Relaxed structures from a DFT study of these cases:
- a single Ir adatom on bare monoclinic HfO2(-111)
- a 2-atom Ir cluster on bare monoclinic HfO2(-111)
- a 3-atom Ir cluster on bare monoclinic HfO2(-111)
- a 4-atom Ir cluster on bare monoclinic HfO2(-111)
- a 5-atom Ir cluster on bare monoclinic HfO2(-111)
- a 6-atom Ir cluster on bare monoclinic HfO2(-111)

They can include metastable forms and reference structures, such as a clean host or a free molecule. Learned potentials proposed many of the starting structures, and made any amorphous part.

A slab (Hf36IrO72, net moment 1 μB), relaxed in r2SCAN+rVV10 with the first 36 atoms held:
109
Lattice="11.8704 0 0 -4.9449 11.0328 0 0 0 27.3" pbc="T T F"
O 7.924 3.174 2
O 2.319 6.852 2
O -3.286 10.529 2
O 10.59 0.416 2.448
O 4.985 4.093 2.448
O -0.62 7.771 2.448
O 4.385 0.5 2.553
O -1.22 4.177 2.553
O 5.045 7.855 2.553
O 8.164 0.628 2.949
Hf 9.442 2.306 2.904
O 2.559 4.306 2.949
Hf 3.837 5.984 2.904
O -3.046 7.983 2.949
Hf -1.768 9.662 2.904
O 1.771 1.988 3.136
O 8.036 5.665 3.136
O 2.431 9.343 3.136
Hf 3.79 2.556 3.16
Hf -1.815 6.234 3.16
Hf 4.451 9.911 3.16
Hf 6.25 0.095 3.445
Hf 0.579 0.316 3.425
Hf 0.645 3.772 3.445
Hf 6.844 3.994 3.425
Hf 6.91 7.45 3.445
Hf 1.239 7.671 3.425
O 5.826 2.098 3.943
O 0.221 5.776 3.943
O 6.486 9.454 3.943
O -0.571 2.208 4.154
O 5.695 5.886 4.154
O 0.09 9.564 4.154
O 8.513 3.06 4.492
O 2.908 6.738 4.492
O -2.697 10.416 4.492
O 3.74 2.861 5.125
O -1.889 6.55 5.127
O 4.387 10.232 5.142
O 6.641 0.172 5.511
O 1.015 3.835 5.495
O 7.288 7.534 5.494
O 0.22 0.261 5.723
O 6.498 3.938 5.734
O 0.888 7.63 5.718
Hf -0.12 5.708 6.036
Hf 6.136 9.381 6.035
Hf 5.483 2.025 6.053
O 4.219 0.422 6.225
Hf -0.293 2.234 6.288
O -1.378 4.102 6.28
Hf 5.987 5.917 6.283
O 4.885 7.784 6.254
Hf 0.372 9.59 6.275
O 9.624 1.671 6.547
Hf 8.534 3.528 6.504
O 4.052 5.355 6.542
Hf 2.929 7.197 6.51
O -1.586 9.039 6.54
Hf -2.675 10.882 6.478
Hf 2.786 3.781 6.702
Hf -2.85 7.44 6.734
Hf 8.37 0.071 6.761
O 1.742 1.824 7.051
O 8.018 5.514 7.065
O 2.435 9.175 7.076
O 1.622 5.614 7.213
O 7.225 1.921 7.305
O -4.005 9.271 7.282
O 4.537 2.893 7.648
O -1.103 6.657 7.591
O 5.2 10.286 7.657
O 5.962 6.325 8.325
O 0.394 10.001 8.296
O -0.322 2.524 8.366
O -2.429 10.905 8.59
O 2.444 3.65 8.698
O 8.834 3.564 8.65
O 3.215 7.187 8.678
O -3.202 7.349 8.842
O 3.093 11.028 8.861
Hf 1.469 1.738 9.272
Hf -3.615 9.366 9.338
Hf 7.595 1.996 9.363
O -0.072 5.099 9.421
Hf 7.635 5.444 9.379
Hf 1.912 5.651 9.375
Hf 2.065 9.091 9.364
Hf -1.189 6.882 9.574
Hf 5.119 10.589 9.633
Hf 4.423 3.168 9.677
O 6.473 3.768 9.703
O 0.824 7.433 9.705
O 0.242 0.135 9.8
O 5.699 1.438 9.841
O 6.328 8.821 9.769
Hf -1.218 3.487 9.867
Hf 5.064 7.171 9.896
Hf -0.524 10.765 9.883
O -1.761 8.961 10.219
O 3.278 1.53 10.278
O 9.494 1.61 10.273
O 3.931 9.047 10.344
O 3.814 5.197 10.411
O -2.351 5.347 10.37
O 0.602 2.9 10.835
O 6.575 6.301 10.803
O 1.005 9.933 10.79
Ir 2.233 4.073 11.345

A slab (Hf36IrO72, net moment 1 μB), relaxed in r2SCAN+rVV10 with the first 36 atoms held:
109
Lattice="11.8704 0 0 -4.9449 11.0328 0 0 0 27.3" pbc="T T F"
O 7.924 3.174 2
O 2.319 6.852 2
O -3.286 10.529 2
O 10.59 0.416 2.448
O 4.985 4.093 2.448
O -0.62 7.771 2.448
O 4.385 0.5 2.553
O -1.22 4.177 2.553
O 5.045 7.855 2.553
O 8.164 0.628 2.949
Hf 9.442 2.306 2.904
O 2.559 4.306 2.949
Hf 3.837 5.984 2.904
O -3.046 7.983 2.949
Hf -1.768 9.662 2.904
O 1.771 1.988 3.136
O 8.036 5.665 3.136
O 2.431 9.343 3.136
Hf 3.79 2.556 3.16
Hf -1.815 6.234 3.16
Hf 4.451 9.911 3.16
Hf 6.25 0.095 3.445
Hf 0.579 0.316 3.425
Hf 0.645 3.772 3.445
Hf 6.844 3.994 3.425
Hf 6.91 7.45 3.445
Hf 1.239 7.671 3.425
O 5.826 2.098 3.943
O 0.221 5.776 3.943
O 6.486 9.454 3.943
O -0.571 2.208 4.154
O 5.695 5.886 4.154
O 0.09 9.564 4.154
O 8.513 3.06 4.492
O 2.908 6.738 4.492
O -2.697 10.416 4.492
O 3.735 2.903 5.125
O -1.864 6.57 5.129
O 4.399 10.265 5.135
O 6.638 0.176 5.502
O 1.03 3.858 5.496
O 7.302 7.538 5.494
O 0.225 0.262 5.736
O 6.491 3.945 5.739
O 0.89 7.62 5.733
Hf -0.115 5.697 6.032
Hf 6.141 9.385 6.033
Hf 5.484 2.029 6.053
O 4.217 0.424 6.198
O -1.389 4.107 6.208
O 4.87 7.789 6.161
Hf -0.282 2.244 6.278
Hf 5.975 5.923 6.27
Hf 0.38 9.598 6.272
Hf 8.535 3.511 6.495
Hf 2.937 7.224 6.491
Hf -2.671 10.897 6.499
O 9.651 1.669 6.583
O 4.047 5.358 6.599
O -1.572 9.03 6.559
Hf 2.776 3.749 6.745
Hf -2.828 7.45 6.72
Hf 8.365 0.088 6.762
O 1.752 1.84 7.045
O 8.047 5.509 7.03
O 2.43 9.201 7.048
O 7.232 1.925 7.274
O 1.622 5.6 7.275
O -3.993 9.272 7.283
O 4.457 2.859 7.624
O -1.077 6.577 7.64
O 5.172 10.222 7.663
O -0.259 2.721 8.293
O 6.063 6.509 8.255
O 0.379 10.01 8.285
O 8.833 3.587 8.64
O 3.246 7.257 8.607
O -2.389 10.918 8.615
O -3.163 7.356 8.82
O 8.028 0.015 8.861
O 2.411 3.675 8.857
O 6.361 3.865 9.231
Hf 7.789 5.473 9.231
Hf 2 5.693 9.323
Hf -3.602 9.353 9.335
Hf 1.395 1.771 9.351
Hf 7.612 2.024 9.406
Hf 2.072 9.158 9.352
O 0.217 0.091 9.632
Hf 4.392 3.195 9.648
Hf -1.108 6.921 9.609
Hf 5.129 10.572 9.631
O 5.65 1.454 9.667
O 0.906 7.474 9.662
O 0.102 5.153 9.836
Hf 5.051 7.138 9.829
Hf -1.182 3.468 9.888
O 6.39 8.779 9.927
Hf -0.536 10.832 9.858
O 9.543 1.568 10.189
O 3.837 5.331 10.223
O -1.741 8.949 10.225
O -2.301 5.404 10.314
O 3.94 9.019 10.319
O 3.236 1.641 10.36
O 0.333 2.595 10.787
O 6.551 6.08 10.772
O 0.997 9.991 10.773
Ir 6.59 3.931 11.203

A slab (Hf36IrO72, net moment 1 μB), relaxed in r2SCAN+rVV10 with the first 36 atoms held:
109
Lattice="11.8704 0 0 -4.9449 11.0328 0 0 0 27.3" pbc="T T F"
O 7.924 3.174 2
O 2.319 6.852 2
O -3.286 10.529 2
O 10.59 0.416 2.448
O 4.985 4.093 2.448
O -0.62 7.771 2.448
O 4.385 0.5 2.553
O -1.22 4.177 2.553
O 5.045 7.855 2.553
O 8.164 0.628 2.949
Hf 9.442 2.306 2.904
O 2.559 4.306 2.949
Hf 3.837 5.984 2.904
O -3.046 7.983 2.949
Hf -1.768 9.662 2.904
O 1.771 1.988 3.136
O 8.036 5.665 3.136
O 2.431 9.343 3.136
Hf 3.79 2.556 3.16
Hf -1.815 6.234 3.16
Hf 4.451 9.911 3.16
Hf 6.25 0.095 3.445
Hf 0.579 0.316 3.425
Hf 0.645 3.772 3.445
Hf 6.844 3.994 3.425
Hf 6.91 7.45 3.445
Hf 1.239 7.671 3.425
O 5.826 2.098 3.943
O 0.221 5.776 3.943
O 6.486 9.454 3.943
O -0.571 2.208 4.154
O 5.695 5.886 4.154
O 0.09 9.564 4.154
O 8.513 3.06 4.492
O 2.908 6.738 4.492
O -2.697 10.416 4.492
O 3.751 2.931 5.127
O -1.865 6.588 5.138
O 4.408 10.289 5.114
O 6.638 0.19 5.496
O 1.038 3.87 5.495
O 7.308 7.53 5.494
O 0.228 0.271 5.73
O 6.498 3.963 5.729
O 0.883 7.621 5.737
Hf 5.489 2.032 6.026
Hf -0.121 5.708 6.034
Hf 6.149 9.382 6.042
O -1.396 4.109 6.149
O 4.864 7.779 6.107
O 4.208 0.441 6.162
Hf -0.284 2.248 6.29
Hf 5.98 5.946 6.274
Hf 0.373 9.611 6.273
Hf 8.543 3.562 6.492
Hf 2.939 7.233 6.493
Hf -2.679 10.888 6.487
O 9.668 1.677 6.65
O 4.055 5.367 6.625
O -1.554 9.035 6.597
Hf 8.381 0.073 6.728
Hf 2.775 3.78 6.73
Hf -2.837 7.45 6.758
O 1.79 1.861 7.011
O 2.409 9.205 7.027
O 8.012 5.538 7.072
O 7.232 1.957 7.255
O 1.613 5.6 7.283
O -3.97 9.259 7.258
O 4.513 2.876 7.64
O 5.064 10.091 7.609
O -1.095 6.537 7.67
O -0.166 2.921 8.273
O 6.042 6.597 8.275
O 0.436 10.146 8.273
O 8.888 3.619 8.607
O 3.217 7.266 8.601
O -2.305 10.981 8.605
O 8.021 0.055 8.828
O 0.101 0.233 8.844
O 2.46 3.704 8.847
O -3.156 7.418 8.869
Hf 1.508 1.764 9.217
Hf 7.61 2.062 9.297
Hf 7.7 5.542 9.339
Hf 2.005 5.704 9.327
Hf 2.098 9.161 9.308
Hf -3.543 9.454 9.355
O 6.493 3.872 9.53
Hf 4.494 3.258 9.599
Hf -1.121 6.933 9.634
O 0.884 7.483 9.584
Hf 5.107 10.672 9.582
Hf -1.198 3.484 9.844
O 5.736 1.542 9.886
Hf 5.057 7.179 9.893
Hf -0.482 10.857 9.888
O 0.149 5.13 9.987
O 9.441 1.703 10.202
O 3.91 5.364 10.207
O -1.634 8.983 10.177
O 3.98 9.035 10.246
O 6.515 9.121 10.212
O 3.315 1.725 10.297
O -2.316 5.377 10.315
O 0.279 2.3 10.819
O 6.606 6.344 10.764
O 1.049 9.975 10.758
Ir 0.201 0.251 11.092

A slab (Hf36IrO72, net moment 1 μB), relaxed in r2SCAN+rVV10 with the first 36 atoms held:
109
Lattice="11.8704 0 0 -4.9449 11.0328 0 0 0 27.3" pbc="T T F"
O 7.924 3.174 2
O 2.319 6.852 2
O -3.286 10.529 2
O 10.59 0.416 2.448
O 4.985 4.093 2.448
O -0.62 7.771 2.448
O 4.385 0.5 2.553
O -1.22 4.177 2.553
O 5.045 7.855 2.553
O 8.164 0.628 2.949
Hf 9.442 2.306 2.904
O 2.559 4.306 2.949
Hf 3.837 5.984 2.904
O -3.046 7.983 2.949
Hf -1.768 9.662 2.904
O 1.771 1.988 3.136
O 8.036 5.665 3.136
O 2.431 9.343 3.136
Hf 3.79 2.556 3.16
Hf -1.815 6.234 3.16
Hf 4.451 9.911 3.16
Hf 6.25 0.095 3.445
Hf 0.579 0.316 3.425
Hf 0.645 3.772 3.445
Hf 6.844 3.994 3.425
Hf 6.91 7.45 3.445
Hf 1.239 7.671 3.425
O 5.826 2.098 3.943
O 0.221 5.776 3.943
O 6.486 9.454 3.943
O -0.571 2.208 4.154
O 5.695 5.886 4.154
O 0.09 9.564 4.154
O 8.513 3.06 4.492
O 2.908 6.738 4.492
O -2.697 10.416 4.492
O 3.736 2.925 5.13
O -1.872 6.59 5.124
O 4.409 10.259 5.13
O 6.644 0.164 5.497
O 1.038 3.847 5.494
O 7.295 7.54 5.491
O 0.238 0.278 5.74
O 6.5 3.95 5.727
O 0.884 7.623 5.734
Hf 5.473 2.036 6.031
Hf -0.108 5.698 6.039
Hf 6.147 9.375 6.03
O 4.215 0.431 6.153
O -1.391 4.108 6.168
O 4.856 7.795 6.187
Hf -0.274 2.253 6.277
Hf 5.981 5.927 6.26
Hf 0.376 9.597 6.274
Hf 8.548 3.535 6.483
Hf 2.914 7.183 6.516
Hf -2.664 10.921 6.496
O 9.657 1.665 6.601
O 4.065 5.36 6.609
O -1.562 9.04 6.597
Hf 8.374 0.072 6.727
Hf -2.837 7.45 6.726
Hf 2.774 3.785 6.782
O 8.035 5.511 7.045
O 1.772 1.87 7.077
O 2.431 9.167 7.068
O 7.235 1.917 7.247
O 1.61 5.592 7.253
O -3.987 9.29 7.269
O 4.501 2.852 7.63
O -1.138 6.554 7.629
O 5.186 10.215 7.659
O 6.106 6.564 8.224
O -0.235 2.787 8.277
O 0.432 10.156 8.272
O 8.87 3.588 8.604
O -2.35 10.939 8.595
O 3.243 7.179 8.703
O 8.043 0.026 8.805
O -3.197 7.392 8.84
O 2.526 3.772 8.913
Hf 7.626 2 9.29
Hf 7.68 5.433 9.257
Hf 2.057 9.157 9.337
Hf -3.574 9.413 9.311
Hf 1.439 1.843 9.354
O 6.516 3.77 9.372
Hf 1.885 5.711 9.513
O 0.793 7.53 9.514
O 0.239 0.177 9.553
Hf 4.532 3.155 9.647
Hf -1.206 6.937 9.594
Hf 5.146 10.673 9.605
Hf 5.092 7.378 9.729
O -0.037 5.197 9.791
O 5.763 1.474 9.93
Hf -1.202 3.495 9.864
Hf -0.526 10.83 9.882
O 6.434 8.909 9.984
O 9.488 1.617 10.211
O -1.738 8.999 10.224
O 3.285 1.629 10.33
O 9.436 5.397 10.337
O 3.951 9.136 10.262
O 6.338 6.035 10.744
O 0.327 2.637 10.762
O 0.995 9.944 10.774
Ir 4.439 5.323 11.221
O 2.55 5.458 11.338

A slab (Hf36IrO72, net moment 1 μB), relaxed in PBEsol with the first 36 atoms held:
109
Lattice="11.8704 0 0 -4.9449 11.0328 0 0 0 27.3" pbc="T T F"
O 7.924 3.174 2
O 2.319 6.852 2
O -3.286 10.529 2
O 10.59 0.416 2.448
O 4.985 4.093 2.448
O -0.62 7.771 2.448
O 4.385 0.5 2.553
O -1.22 4.177 2.553
O 5.045 7.855 2.553
O 8.164 0.628 2.949
Hf 9.442 2.306 2.904
O 2.559 4.306 2.949
Hf 3.837 5.984 2.904
O -3.046 7.983 2.949
Hf -1.768 9.662 2.904
O 1.771 1.988 3.136
O 8.036 5.665 3.136
O 2.431 9.343 3.136
Hf 3.79 2.556 3.16
Hf -1.815 6.234 3.16
Hf 4.451 9.911 3.16
Hf 6.25 0.095 3.445
Hf 0.579 0.316 3.425
Hf 0.645 3.772 3.445
Hf 6.844 3.994 3.425
Hf 6.91 7.45 3.445
Hf 1.239 7.671 3.425
O 5.826 2.098 3.943
O 0.221 5.776 3.943
O 6.486 9.454 3.943
O -0.571 2.208 4.154
O 5.695 5.886 4.154
O 0.09 9.564 4.154
O 8.513 3.06 4.492
O 2.908 6.738 4.492
O -2.697 10.416 4.492
O 3.733 2.899 5.125
O -1.865 6.568 5.128
O 4.396 10.259 5.135
O 6.637 0.177 5.5
O 1.028 3.858 5.494
O 7.299 7.539 5.493
O 0.227 0.261 5.732
O 6.492 3.943 5.734
O 0.892 7.618 5.729
Hf 5.481 2.023 6.046
Hf -0.119 5.69 6.025
Hf 6.137 9.38 6.027
O 4.212 0.421 6.191
O -1.394 4.104 6.203
O 4.867 7.786 6.164
Hf -0.281 2.245 6.274
Hf 5.977 5.923 6.267
Hf 0.383 9.599 6.268
Hf 8.529 3.508 6.493
Hf 2.931 7.221 6.491
Hf -2.676 10.893 6.499
O 9.652 1.668 6.581
O 4.047 5.357 6.596
O -1.57 9.029 6.563
Hf 2.776 3.749 6.748
Hf -2.828 7.451 6.723
Hf 8.365 0.09 6.765
O 1.747 1.838 7.045
O 8.041 5.508 7.026
O 2.425 9.198 7.048
O 7.23 1.92 7.272
O 1.622 5.597 7.271
O -3.993 9.269 7.28
O 4.455 2.85 7.623
O -1.081 6.572 7.634
O 5.17 10.222 7.656
O -0.259 2.728 8.289
O 6.062 6.508 8.253
O 0.383 10.028 8.279
O 8.835 3.584 8.634
O 3.243 7.256 8.607
O -2.393 10.916 8.615
O -3.166 7.351 8.818
O 8.028 0.013 8.861
O 2.407 3.672 8.854
O 6.359 3.853 9.207
Hf 7.791 5.465 9.225
Hf 1.393 1.764 9.344
Hf 2 5.692 9.318
Hf 2.071 9.154 9.345
Hf -3.602 9.35 9.331
Hf 7.618 2.026 9.403
O 0.214 0.085 9.632
Hf 4.388 3.194 9.644
Hf -1.111 6.916 9.601
O 0.9 7.472 9.644
Hf 5.127 10.567 9.623
O 5.655 1.456 9.698
Hf 5.049 7.133 9.823
Hf -1.179 3.465 9.884
O 0.104 5.155 9.852
O 6.39 8.774 9.931
Hf -0.534 10.829 9.855
O 9.545 1.565 10.182
O 3.833 5.329 10.219
O -1.742 8.942 10.216
O 3.234 1.638 10.348
O -2.299 5.398 10.305
O 3.941 9.016 10.31
O 0.331 2.586 10.781
O 6.542 6.065 10.774
O 0.987 9.971 10.769
Ir 6.581 3.943 11.167

A slab (Hf36IrO72, net moment 1 μB), relaxed in rev-vdW-DF2 with the first 36 atoms held:
109
Lattice="11.8704 0 0 -4.9449 11.0328 0 0 0 27.3" pbc="T T F"
O 7.924 3.174 2
O 2.319 6.852 2
O -3.286 10.529 2
O 10.59 0.416 2.448
O 4.985 4.093 2.448
O -0.62 7.771 2.448
O 4.385 0.5 2.553
O -1.22 4.177 2.553
O 5.045 7.855 2.553
O 8.164 0.628 2.949
Hf 9.442 2.306 2.904
O 2.559 4.306 2.949
Hf 3.837 5.984 2.904
O -3.046 7.983 2.949
Hf -1.768 9.662 2.904
O 1.771 1.988 3.136
O 8.036 5.665 3.136
O 2.431 9.343 3.136
Hf 3.79 2.556 3.16
Hf -1.815 6.234 3.16
Hf 4.451 9.911 3.16
Hf 6.25 0.095 3.445
Hf 0.579 0.316 3.425
Hf 0.645 3.772 3.445
Hf 6.844 3.994 3.425
Hf 6.91 7.45 3.445
Hf 1.239 7.671 3.425
O 5.826 2.098 3.943
O 0.221 5.776 3.943
O 6.486 9.454 3.943
O -0.571 2.208 4.154
O 5.695 5.886 4.154
O 0.09 9.564 4.154
O 8.513 3.06 4.492
O 2.908 6.738 4.492
O -2.697 10.416 4.492
O 3.729 2.902 5.139
O -1.869 6.569 5.143
O 4.394 10.263 5.15
O 6.64 0.178 5.515
O 1.034 3.86 5.509
O 7.304 7.541 5.507
O 0.888 7.615 5.75
O 0.223 0.259 5.753
O 6.489 3.94 5.756
Hf -0.118 5.694 6.047
Hf 6.138 9.383 6.049
Hf 5.481 2.027 6.068
O 4.211 0.42 6.219
O -1.394 4.103 6.23
O 4.865 7.785 6.18
Hf -0.28 2.246 6.301
Hf 5.978 5.925 6.292
Hf 0.382 9.599 6.294
Hf 8.527 3.502 6.515
Hf 2.929 7.216 6.512
Hf -2.68 10.887 6.521
O 9.651 1.663 6.606
O 4.046 5.353 6.622
O -1.574 9.023 6.578
Hf 8.363 0.081 6.793
Hf 2.775 3.741 6.777
Hf -2.83 7.441 6.752
O 1.748 1.835 7.074
O 8.04 5.504 7.061
O 2.424 9.196 7.077
O 7.222 1.917 7.311
O 1.615 5.592 7.31
O -4.001 9.263 7.321
O 4.461 2.846 7.664
O -1.078 6.563 7.679
O 5.173 10.213 7.7
O -0.269 2.713 8.337
O 6.05 6.489 8.299
O 0.374 10.011 8.325
O 3.244 7.252 8.643
O 8.834 3.581 8.674
O -2.39 10.913 8.651
O 8.026 0.004 8.905
O 2.406 3.664 8.901
O -3.166 7.344 8.865
O 6.353 3.853 9.28
Hf 7.784 5.461 9.284
Hf 1.389 1.762 9.403
Hf 1.994 5.686 9.37
Hf 2.067 9.15 9.403
Hf -3.606 9.345 9.385
Hf 7.612 2.017 9.455
O 0.21 0.082 9.688
O 5.647 1.444 9.727
Hf 4.383 3.185 9.704
Hf -1.115 6.91 9.661
O 0.899 7.467 9.724
Hf 5.122 10.558 9.682
Hf -1.191 3.454 9.949
O 0.097 5.142 9.9
Hf 5.042 7.126 9.886
Hf -0.544 10.819 9.917
O 6.388 8.767 9.994
O 9.535 1.558 10.261
O 3.824 5.326 10.289
O -1.751 8.941 10.294
O 3.227 1.627 10.429
O -2.308 5.391 10.383
O 3.932 9.005 10.389
O 6.552 6.074 10.84
O 0.996 9.98 10.839
O 0.331 2.581 10.853
Ir 6.587 3.915 11.267

A slab (Hf36Ir2O72, net moment 2 μB), relaxed in r2SCAN+rVV10 with the first 36 atoms held:
110
Lattice="11.8704 0 0 -4.9449 11.0328 0 0 0 27.3" pbc="T T F"
O 7.924 3.174 2
O 2.319 6.852 2
O -3.286 10.529 2
O 10.59 0.416 2.448
O 4.985 4.093 2.448
O -0.62 7.771 2.448
O 4.385 0.5 2.553
O -1.22 4.177 2.553
O 5.045 7.855 2.553
O 8.164 0.628 2.949
Hf 9.442 2.306 2.904
O 2.559 4.306 2.949
Hf 3.837 5.984 2.904
O -3.046 7.983 2.949
Hf -1.768 9.662 2.904
O 1.771 1.988 3.136
O 8.036 5.665 3.136
O 2.431 9.343 3.136
Hf 3.79 2.556 3.16
Hf -1.815 6.234 3.16
Hf 4.451 9.911 3.16
Hf 6.25 0.095 3.445
Hf 0.579 0.316 3.425
Hf 0.645 3.772 3.445
Hf 6.844 3.994 3.425
Hf 6.91 7.45 3.445
Hf 1.239 7.671 3.425
O 5.826 2.098 3.943
O 0.221 5.776 3.943
O 6.486 9.454 3.943
O -0.571 2.208 4.154
O 5.695 5.886 4.154
O 0.09 9.564 4.154
O 8.513 3.06 4.492
O 2.908 6.738 4.492
O -2.697 10.416 4.492
O 3.739 2.886 5.128
O -1.87 6.573 5.137
O 4.393 10.258 5.127
O 6.634 0.183 5.499
O 1.036 3.856 5.497
O 7.298 7.521 5.499
O 0.224 0.268 5.737
O 6.499 3.945 5.729
O 0.884 7.621 5.735
Hf 5.488 2.021 6.029
Hf -0.121 5.708 6.031
Hf 6.146 9.382 6.046
O 4.219 0.427 6.233
O -1.391 4.105 6.18
O 4.876 7.783 6.198
Hf -0.29 2.243 6.275
Hf 5.983 5.922 6.272
Hf 0.375 9.604 6.303
Hf 8.543 3.54 6.494
Hf 2.928 7.229 6.499
Hf -2.676 10.854 6.498
O 9.65 1.677 6.592
O 4.031 5.362 6.554
O -1.566 9.016 6.565
Hf 8.373 0.07 6.741
Hf 2.778 3.781 6.716
Hf -2.842 7.439 6.758
O 1.788 1.824 7.036
O 2.406 9.206 7.048
O 8.031 5.516 7.065
O 7.222 1.925 7.28
O 1.61 5.608 7.278
O -3.987 9.271 7.252
O 4.537 2.926 7.623
O 5.123 10.219 7.631
O -1.085 6.544 7.657
O -0.206 2.791 8.28
O 5.982 6.353 8.288
O 0.348 10.006 8.336
O 8.861 3.55 8.613
O 3.214 7.242 8.611
O -2.374 10.9 8.645
O 2.437 3.697 8.802
O -3.16 7.374 8.86
O 3.067 11.027 8.851
Hf 1.52 1.785 9.219
O 0.106 0.194 9.316
Hf 7.605 2.005 9.328
Hf 2.014 5.681 9.333
Hf 7.669 5.486 9.353
Hf 2.011 9.141 9.382
Hf -3.636 9.348 9.416
Hf 4.504 3.282 9.587
Hf -1.11 6.818 9.637
Hf 5.054 10.561 9.63
O 6.525 3.801 9.664
O 0.889 7.423 9.698
O 6.302 8.836 9.702
O 5.703 1.49 9.827
Hf -1.227 3.436 9.845
O 0.125 5.066 9.895
Hf 5.054 7.165 9.864
Hf -0.559 10.89 9.956
O 9.458 1.608 10.229
O 3.873 5.288 10.224
O 3.314 1.793 10.261
O -2.33 5.305 10.327
O -1.609 8.766 10.348
O 3.894 9.011 10.351
O 0.259 2.419 10.848
O 6.599 6.329 10.767
O 0.99 9.996 10.815
Ir 0.64 0.469 11.392
Ir -2.612 9.935 11.74

A slab (Hf36Ir2O72, net moment 2 μB), relaxed in r2SCAN+rVV10 with the first 36 atoms held:
110
Lattice="11.8704 0 0 -4.9449 11.0328 0 0 0 27.3" pbc="T T F"
O 7.924 3.174 2
O 2.319 6.852 2
O -3.286 10.529 2
O 10.59 0.416 2.448
O 4.985 4.093 2.448
O -0.62 7.771 2.448
O 4.385 0.5 2.553
O -1.22 4.177 2.553
O 5.045 7.855 2.553
O 8.164 0.628 2.949
Hf 9.442 2.306 2.904
O 2.559 4.306 2.949
Hf 3.837 5.984 2.904
O -3.046 7.983 2.949
Hf -1.768 9.662 2.904
O 1.771 1.988 3.136
O 8.036 5.665 3.136
O 2.431 9.343 3.136
Hf 3.79 2.556 3.16
Hf -1.815 6.234 3.16
Hf 4.451 9.911 3.16
Hf 6.25 0.095 3.445
Hf 0.579 0.316 3.425
Hf 0.645 3.772 3.445
Hf 6.844 3.994 3.425
Hf 6.91 7.45 3.445
Hf 1.239 7.671 3.425
O 5.826 2.098 3.943
O 0.221 5.776 3.943
O 6.486 9.454 3.943
O -0.571 2.208 4.154
O 5.695 5.886 4.154
O 0.09 9.564 4.154
O 8.513 3.06 4.492
O 2.908 6.738 4.492
O -2.697 10.416 4.492
O 3.743 2.898 5.132
O -1.867 6.581 5.134
O 4.397 10.263 5.122
O 6.639 0.189 5.497
O 1.034 3.858 5.495
O 7.294 7.516 5.501
O 0.225 0.274 5.73
O 6.503 3.951 5.729
O 0.888 7.616 5.737
Hf 5.49 2.025 6.032
Hf -0.124 5.704 6.032
Hf 6.15 9.388 6.051
O 4.219 0.435 6.192
O -1.395 4.11 6.167
O 4.882 7.774 6.214
Hf -0.289 2.246 6.283
Hf 5.976 5.92 6.281
Hf 0.381 9.606 6.276
Hf 8.542 3.554 6.494
O 4.021 5.349 6.547
Hf 2.931 7.214 6.489
Hf -2.674 10.881 6.489
O 9.65 1.689 6.62
O -1.546 9.029 6.594
Hf 8.381 0.074 6.743
Hf 2.771 3.761 6.733
Hf -2.837 7.448 6.748
O 1.77 1.839 7.035
O 2.417 9.194 7.042
O 8.015 5.532 7.086
O -3.955 9.276 7.228
O 7.227 1.946 7.278
O 1.602 5.582 7.284
O 4.534 2.906 7.65
O 5.097 10.188 7.611
O -1.087 6.538 7.659
O -0.199 2.854 8.279
O 5.943 6.283 8.322
O 0.434 10.121 8.278
O 8.841 3.611 8.624
O 3.194 7.221 8.599
O -2.316 10.979 8.625
O 2.446 3.675 8.84
O -3.161 7.38 8.842
O 8.032 0.026 8.853
O 0.115 0.17 9.092
Hf 1.486 1.756 9.262
Hf 7.61 2.046 9.324
Hf 1.97 5.662 9.332
Hf 2.062 9.143 9.327
Hf 7.685 5.512 9.362
Hf -3.51 9.409 9.367
O 6.316 8.763 9.521
Hf 4.491 3.241 9.619
Hf -1.132 6.909 9.625
O 0.881 7.454 9.611
Hf 5.085 10.605 9.627
O 6.517 3.847 9.748
O 5.714 1.51 9.823
Hf -1.207 3.454 9.859
Hf 4.951 7.106 9.853
Hf -0.496 10.847 9.884
O 0.119 5.105 9.96
O -1.58 8.94 10.12
O 9.444 1.663 10.211
O 3.309 1.73 10.326
O 3.846 5.303 10.26
O -2.336 5.364 10.332
O 3.922 8.991 10.283
O 0.243 2.331 10.808
O 6.63 6.502 10.825
O 1.03 9.973 10.773
Ir 0.303 0.174 11.325
Ir 6.906 8.779 11.413
